Relaxed surfaces of NbC8 (P6/mmm)

Miller indices refer to the conventional cell with roughly a = 5.0 Å, c = 3.7 Å. A slab's termination, or an adsorbate's site, needn't be the most stable one. Unless it was free, the lattice is the bulk crystal's, which may come from another functional.

A (10-12) slab (96 C and 12 Nb atoms), relaxed in PBEsol:
108
Lattice="4.9988 0 0 0 18.8865 0 0 0 24.5843" pbc="T T F"
C 2.565 7.619 7.589
C 2.565 17.062 7.589
C 3.799 6.88 7.728
C 0.044 7.665 7.703
C 3.799 16.323 7.728
C 0.044 17.108 7.703
C 1.291 6.956 7.762
C 1.291 16.399 7.762
C 1.284 5.546 8.18
C 1.284 14.989 8.18
C 3.801 5.532 8.26
C 3.801 14.975 8.26
C 0.047 4.886 8.509
C 2.531 4.861 8.459
C 0.047 14.329 8.509
C 2.531 14.304 8.459
Nb 3.804 8.932 8.738
Nb 3.804 18.376 8.738
C 0.04 3.558 9.028
C 0.04 13.001 9.028
C 2.531 3.565 9.062
C 2.531 13.008 9.062
C 1.288 2.903 9.339
C 3.775 2.917 9.327
C 1.288 12.347 9.339
C 3.775 12.361 9.327
Nb 2.517 6.852 9.713
Nb 2.517 16.295 9.713
C 1.285 1.601 9.947
C 1.285 11.044 9.947
C 3.776 1.608 9.957
C 3.776 11.052 9.957
C 2.522 0.945 10.241
C 2.522 10.388 10.241
C 0.042 0.949 10.266
C 0.042 10.392 10.266
C 0.024 9.033 10.767
C 0.024 18.476 10.767
C 2.512 9.101 10.904
C 2.512 18.544 10.904
C 1.266 8.392 11.138
C 3.773 8.406 11.128
C 1.266 17.836 11.138
C 3.773 17.849 11.128
Nb 0.036 3.036 11.333
Nb 0.036 12.479 11.333
C 1.247 7.068 11.734
C 3.763 7.075 11.739
C 1.247 16.511 11.734
C 3.763 16.519 11.739
C 0.003 6.415 12.002
C 0.003 15.858 12.002
C 2.503 6.403 12.053
C 2.503 15.846 12.053
C 0.006 5.086 12.517
C 0.006 14.529 12.517
C 2.506 5.074 12.568
C 2.506 14.517 12.568
C 1.262 4.421 12.836
C 3.745 4.413 12.831
C 1.262 13.864 12.836
C 3.745 13.856 12.831
Nb 2.473 8.453 13.237
Nb 2.473 17.896 13.237
C 1.243 3.096 13.432
C 3.735 3.083 13.442
C 1.243 12.54 13.432
C 3.735 12.526 13.442
C 4.996 2.388 13.666
C 4.996 11.831 13.666
C 2.485 2.456 13.803
C 2.485 11.899 13.803
C 2.467 1.097 14.303
C 4.986 1.1 14.328
C 2.467 10.54 14.303
C 4.986 10.544 14.328
C 1.224 0.445 14.622
C 3.732 0.437 14.612
C 1.224 9.888 14.622
C 3.732 9.88 14.612
Nb 4.991 4.637 14.857
Nb 4.991 14.08 14.857
C 1.221 8.585 15.231
C 3.732 8.571 15.242
C 1.221 18.028 15.231
C 3.732 18.015 15.242
C 2.469 7.931 15.542
C 4.977 7.924 15.508
C 2.469 17.374 15.542
C 4.977 17.367 15.508
Nb 3.704 2.556 15.831
Nb 3.704 12 15.831
C 2.462 6.603 16.06
C 4.977 6.628 16.111
C 2.462 16.046 16.06
C 4.977 16.071 16.111
C 3.706 5.957 16.31
C 3.706 15.4 16.31
C 1.225 5.943 16.39
C 1.225 15.386 16.39
C 1.218 4.533 16.808
C 3.709 4.609 16.841
C 1.218 13.976 16.808
C 3.709 14.052 16.841
C 2.466 3.824 16.867
C 2.466 13.267 16.867
C 4.943 3.87 16.981
C 4.943 13.313 16.981
